Ti3Mo2WGe2Si (Amm2)

This crystal was built from Ti3Mo3Ge2Si (P-62m; itself a constructed crystal) by replacing 33.3% of the Mo by W in an ordered pattern.

Method
We optimised the atoms and lattice with plane-wave r2SCAN in our DFT code, keeping the symmetry. For comparison we relaxed it with the hybrid HSE06 (our DFT code), PBEsol (our DFT code) and the machine-learned potential MACE-MPA-0.

Computing times, on virtual CPUs of a shared AMD EPYC server
Method | k-points | One run
r2SCAN (our DFT code) | 5×5×9 | 81 s on 1 CPU
r2SCAN (GPAW) | 5×5×9 | not given
PBEsol (our DFT code) | 5×5×9 | 43 s on 1 CPU
r2SCAN-L (VASP) | 5×5×9 | not given
TPSS (VASP) | 5×5×9 | not given
HSE06 (our DFT code) | 5×5×9 | 85 s on 4 CPUs
HISS (our DFT code) | 5×5×9 | 87 s on 4 CPUs
MACE-MPA-0 | n/a | under 1 s on 1 CPU
One run is the wall time to compute the 9-atom cell from scratch, at fixed geometry with those k-points, plus any analysis of its bands, orbitals and charges, which differs between methods.

HSE06 tends to make a metal's bands too wide and its moments too large, so a GGA is often nearer to measurement. The density of states is a broadened average over interpolated bands, and can be 20% or more from the value at the Fermi level itself.

Structure
The crystal is orthorhombic, Amm2 (No. 38), with a = 3.273 Å, b = 12.116 Å, c = 6.992 Å. Its sites are Si 2a (0, 0, 0.003); Ti 2a (0, 0, 0.384), 4d (0, 0.3097, 0.308); Ge 4e (1/2, 0.1668, 0.499); W 2b (1/2, 0, 0.740); Mo 4e (1/2, 0.1303, 0.129).

Properties
Property | r2SCAN | HSE06 | PBEsol | MACE-MPA-0
Formation energy (eV/atom) | −0.506 | −0.531 | −0.527 | −0.538
Volume per atom (Å³) | 15.40 | 15.26 | 15.13 | 15.57
Bulk modulus (GPa) | n/a | 197 | 192 | 191
Density of states within 0.4 eV of E_F (states/eV per atom) | 0.72 | 0.51 | 0.77 | n/a
Shear modulus (GPa) | n/a | 88 | 83 | 89
Debye temperature from elasticity (K) | n/a | 434 | 423 | 437

It has no band gap in r2SCAN, and the states at the Fermi level are mainly Mo d and Ti d. It has none in HSE06 or HISS either.

Stability
At 0 K, r2SCAN finds no imaginary vibration at the zone centre.